Relaxed surfaces of Sr3Ta4O12 (Im-3)

Miller indices refer to the conventional cell with roughly a = 8.1 Å. A slab's termination, or an adsorbate's site, needn't be the most stable one. Unless it was free, the lattice is the bulk crystal's, which may come from another functional.

A (100) slab (24 O, 6 Sr and 8 Ta atoms), relaxed in RPBE with the first 19 atoms held:
38
Lattice="8.1038 0 0 0 8.1038 0 0 0 21.5233" pbc="T T F"
Ta 2.026 2.026 9.726
O 4.052 1.981 9.683
Ta 6.078 2.026 9.726
O 1.983 4.052 9.681
O 6.121 4.052 9.681
Ta 2.026 6.078 9.726
O 4.052 6.123 9.683
Ta 6.078 6.078 9.726
O 2.069 0 9.771
O 6.035 0 9.771
O 0 2.071 9.769
O 0 6.032 9.769
Sr 0 0 11.752
Sr 4.052 0 11.752
O 1.981 1.983 11.752
O 6.123 1.983 11.752
Sr 0 4.052 11.752
O 1.981 6.121 11.752
O 6.123 6.121 11.752
Sr 4.052 0 7.848
O 2.16 2.158 7.788
O 5.944 2.158 7.788
Sr 0 4.052 7.849
O 2.16 5.946 7.788
O 5.944 5.946 7.788
Sr 4.052 4.052 7.951
Ta 2.049 2.049 13.68
Ta 6.055 2.049 13.68
Ta 2.049 6.054 13.68
Ta 6.055 6.054 13.68
O 2.018 0 13.752
O 6.086 0 13.752
O 0 2.018 13.753
O 4.052 1.978 13.82
O 1.979 4.052 13.821
O 6.125 4.052 13.821
O 0 6.086 13.753
O 4.052 6.126 13.82

A (100) slab (24 O, 6 Sr and 8 Ta atoms), relaxed in RPBE with the first 19 atoms held:
38
Lattice="8.1038 0 0 0 8.1038 0 0 0 21.5233" pbc="T T F"
O 2.16 2.158 6.538
O 5.944 2.158 6.538
O 2.16 5.946 6.538
O 5.944 5.946 6.538
Sr 4.052 0 6.598
Sr 0 4.052 6.599
Sr 4.052 4.052 6.701
O 4.052 1.981 8.433
O 1.983 4.052 8.431
O 6.121 4.052 8.431
O 4.052 6.123 8.433
O 2.069 0 8.521
O 6.035 0 8.521
Ta 2.026 2.026 8.476
Ta 6.078 2.026 8.476
O 0 2.071 8.519
O 0 6.032 8.519
Ta 2.026 6.078 8.476
Ta 6.078 6.078 8.476
O 1.993 1.994 10.578
O 6.111 1.994 10.578
O 1.993 6.109 10.578
O 6.111 6.109 10.578
Sr 0 0 10.682
Sr 4.052 0 10.653
Sr 0 4.052 10.653
Ta 2.054 2.054 12.496
Ta 6.05 2.054 12.496
Ta 2.054 6.05 12.496
Ta 6.05 6.05 12.496
O 2.019 0 12.571
O 6.085 0 12.571
O 0 2.019 12.572
O 0 6.085 12.572
O 4.052 1.978 12.652
O 1.978 4.052 12.653
O 6.126 4.052 12.653
O 4.052 6.126 12.652

A (100) slab (24 O, 6 Sr and 8 Ta atoms), relaxed in RPBE with the first 19 atoms held:
38
Lattice="8.1038 0 0 0 8.1038 0 0 0 21.5233" pbc="T T F"
O 2.018 0 6.522
O 6.086 0 6.522
O 0 2.018 6.52
O 4.052 1.978 6.454
O 1.979 4.052 6.452
O 6.125 4.052 6.452
O 0 6.086 6.52
O 4.052 6.126 6.454
Ta 2.049 2.049 6.593
Ta 6.055 2.049 6.593
Ta 2.049 6.054 6.593
Ta 6.055 6.054 6.593
Sr 0 0 8.521
Sr 4.052 0 8.521
O 1.981 1.983 8.521
O 6.123 1.983 8.521
Sr 0 4.052 8.521
O 1.981 6.121 8.521
O 6.123 6.121 8.521
O 4.052 1.96 10.517
O 1.962 4.052 10.52
O 6.141 4.052 10.52
O 4.052 6.143 10.517
O 2.072 0 10.58
O 6.032 0 10.58
Ta 2.03 2.03 10.647
Ta 6.074 2.03 10.647
O 0 2.074 10.582
O 0 6.03 10.582
Ta 2.03 6.074 10.647
Ta 6.074 6.074 10.647
Sr 4.052 4.052 12.366
Sr 4.052 0 12.451
Sr 0 4.052 12.45
O 2.209 2.207 12.556
O 5.894 2.207 12.556
O 2.209 5.897 12.556
O 5.894 5.897 12.556

A (100) slab with H added as an adsorbate (1 H, 24 O, 6 Sr and 8 Ta atoms), relaxed in RPBE with the first 19 atoms held:
39
Lattice="8.1038 0 0 0 8.1038 0 0 0 21.5233" pbc="T T F"
O 2.16 2.158 6.538
O 5.944 2.158 6.538
O 2.16 5.946 6.538
O 5.944 5.946 6.538
Sr 4.052 0 6.598
Sr 0 4.052 6.599
Sr 4.052 4.052 6.701
O 4.052 1.981 8.433
O 1.983 4.052 8.431
O 6.121 4.052 8.431
O 4.052 6.123 8.433
O 2.069 0 8.521
O 6.035 0 8.521
Ta 2.026 2.026 8.476
Ta 6.078 2.026 8.476
O 0 2.071 8.519
O 0 6.032 8.519
Ta 2.026 6.078 8.476
Ta 6.078 6.078 8.476
O 1.963 1.966 10.55
O 6.09 2.015 10.577
O 2.012 6.087 10.577
O 6.105 6.102 10.568
Sr 0.072 0.073 10.706
Sr 4 0.127 10.673
Sr 0.127 4.001 10.673
O 6.101 0.018 12.534
Ta 6.081 2.084 12.482
O 0.018 6.098 12.536
Ta 2.083 6.081 12.482
Ta 6.07 6.07 12.456
O 8.091 2.051 12.56
O 6.138 4.076 12.636
O 4.076 6.143 12.634
O 2.048 8.091 12.558
O 4.074 2.003 12.688
Ta 2.093 2.093 12.734
O 2.006 4.074 12.689
H 1.93 1.929 14.535

A (100) slab with H added as an adsorbate (1 H, 24 O, 6 Sr and 8 Ta atoms), relaxed in RPBE with the first 19 atoms held:
39
Lattice="8.1038 0 0 0 8.1038 0 0 0 21.5233" pbc="T T F"
O 2.018 0 6.522
O 6.086 0 6.522
O 0 2.018 6.52
O 4.052 1.978 6.454
O 1.979 4.052 6.452
O 6.125 4.052 6.452
O 0 6.086 6.52
O 4.052 6.126 6.454
Ta 2.049 2.049 6.593
Ta 6.055 2.049 6.593
Ta 2.049 6.054 6.593
Ta 6.055 6.054 6.593
Sr 0 0 8.521
Sr 4.052 0 8.521
O 1.981 1.983 8.521
O 6.123 1.983 8.521
Sr 0 4.052 8.521
O 1.981 6.121 8.521
O 6.123 6.121 8.521
O 0 1.938 10.424
O 1.846 4.062 10.418
O 6.257 4.062 10.418
O 4.052 6.086 10.442
O 2.167 0.005 10.624
O 5.937 0.005 10.624
O 0 6.119 10.616
Ta 2.002 2.043 10.689
Ta 6.101 2.043 10.689
Ta 2.064 6.032 10.686
Ta 6.04 6.032 10.686
O 4.052 2.085 10.766
O 1.874 2.388 12.525
O 6.23 2.388 12.525
Sr 0 4.093 12.517
O 2.262 5.821 12.559
O 5.842 5.821 12.559
Sr 4.052 7.923 12.692
Sr 4.052 3.618 12.948
H 4.052 1.578 14.317

A (100) slab with O added as an adsorbate (25 O, 6 Sr and 8 Ta atoms), relaxed in RPBE with the first 19 atoms held:
39
Lattice="8.1038 0 0 0 8.1038 0 0 0 21.5233" pbc="T T F"
O 2.16 2.158 6.538
O 5.944 2.158 6.538
O 2.16 5.946 6.538
O 5.944 5.946 6.538
Sr 4.052 0 6.598
Sr 0 4.052 6.599
Sr 4.052 4.052 6.701
O 4.052 1.981 8.433
O 1.983 4.052 8.431
O 6.121 4.052 8.431
O 4.052 6.123 8.433
O 2.069 0 8.521
O 6.035 0 8.521
Ta 2.026 2.026 8.476
Ta 6.078 2.026 8.476
O 0 2.071 8.519
O 0 6.032 8.519
Ta 2.026 6.078 8.476
Ta 6.078 6.078 8.476
O 1.955 6.147 10.499
O 2.024 2.011 10.595
O 6.1 2.007 10.563
O 6.095 6.078 10.595
Sr 0.208 4.165 10.723
Sr 3.939 7.895 10.723
Sr 0.106 7.998 10.754
Ta 6.083 2.021 12.438
O 0.017 1.999 12.524
Ta 2.101 2.051 12.492
Ta 6.054 6.003 12.492
O 6.106 8.087 12.521
O 2.046 0.03 12.612
O 4.084 1.956 12.635
O 6.146 4.02 12.635
O 8.074 6.057 12.615
O 1.998 3.988 12.73
O 4.116 6.107 12.729
Ta 2.052 6.052 13.052
O 1.998 6.108 14.786

A (100) slab (24 O, 6 Sr and 8 Ta atoms), relaxed in RPBE with the first 19 atoms held:
38
Lattice="8.1038 0 0 0 8.1038 0 0 0 21.5233" pbc="T T F"
O 2.16 2.158 6.538
O 5.944 2.158 6.538
O 2.16 5.946 6.538
O 5.944 5.946 6.538
Sr 4.052 0 6.598
Sr 0 4.052 6.599
Sr 4.052 4.052 6.701
O 4.052 1.981 8.433
O 1.983 4.052 8.431
O 6.121 4.052 8.431
O 4.052 6.123 8.433
O 2.069 0 8.521
O 6.035 0 8.521
Ta 2.026 2.026 8.476
Ta 6.078 2.026 8.476
O 0 2.071 8.519
O 0 6.032 8.519
Ta 2.026 6.078 8.476
Ta 6.078 6.078 8.476
Sr 4.051 0.004 10.65
O 1.992 1.995 10.577
O 6.11 1.995 10.578
O 1.992 6.11 10.577
O 6.11 6.11 10.577
Sr 0 0 10.68
Sr 8.1 4.053 10.651
Ta 2.054 2.056 12.496
Ta 6.049 2.055 12.497
Ta 2.053 6.051 12.495
Ta 6.048 6.05 12.496
O 2.02 0.001 12.569
O 6.081 0.001 12.57
O 8.103 2.022 12.572
O 8.103 6.085 12.57
O 4.051 1.981 12.657
O 1.978 4.053 12.656
O 6.123 4.053 12.658
O 4.05 6.126 12.656

A (100) slab with CO added as an adsorbate (1 C, 25 O, 6 Sr and 8 Ta atoms), relaxed in RPBE with the first 19 atoms held:
40
Lattice="8.1038 0 0 0 8.1038 0 0 0 21.5233" pbc="T T F"
O 2.16 2.158 6.538
O 5.944 2.158 6.538
O 2.16 5.946 6.538
O 5.944 5.946 6.538
Sr 4.052 0 6.598
Sr 0 4.052 6.599
Sr 4.052 4.052 6.701
O 4.052 1.981 8.433
O 1.983 4.052 8.431
O 6.121 4.052 8.431
O 4.052 6.123 8.433
O 2.069 0 8.521
O 6.035 0 8.521
Ta 2.026 2.026 8.476
Ta 6.078 2.026 8.476
O 0 2.071 8.519
O 0 6.032 8.519
Ta 2.026 6.078 8.476
Ta 6.078 6.078 8.476
O 1.972 6.131 10.545
O 2.012 2.01 10.566
O 6.093 2.014 10.568
O 6.095 6.09 10.565
Sr 0.198 4.147 10.692
Sr 3.958 7.906 10.693
Sr 0.09 8.012 10.73
Ta 6.081 2.023 12.439
O 6.098 0.003 12.528
O 8.101 2.005 12.53
Ta 2.101 2.056 12.48
Ta 6.047 6.003 12.48
O 2.022 0.049 12.595
O 4.076 1.968 12.649
O 8.055 6.08 12.593
O 1.969 3.995 12.679
O 6.135 4.027 12.651
O 4.107 6.134 12.678
Ta 2.047 6.057 12.8
C 2.011 6.083 14.869
O 1.971 6.11 16.045
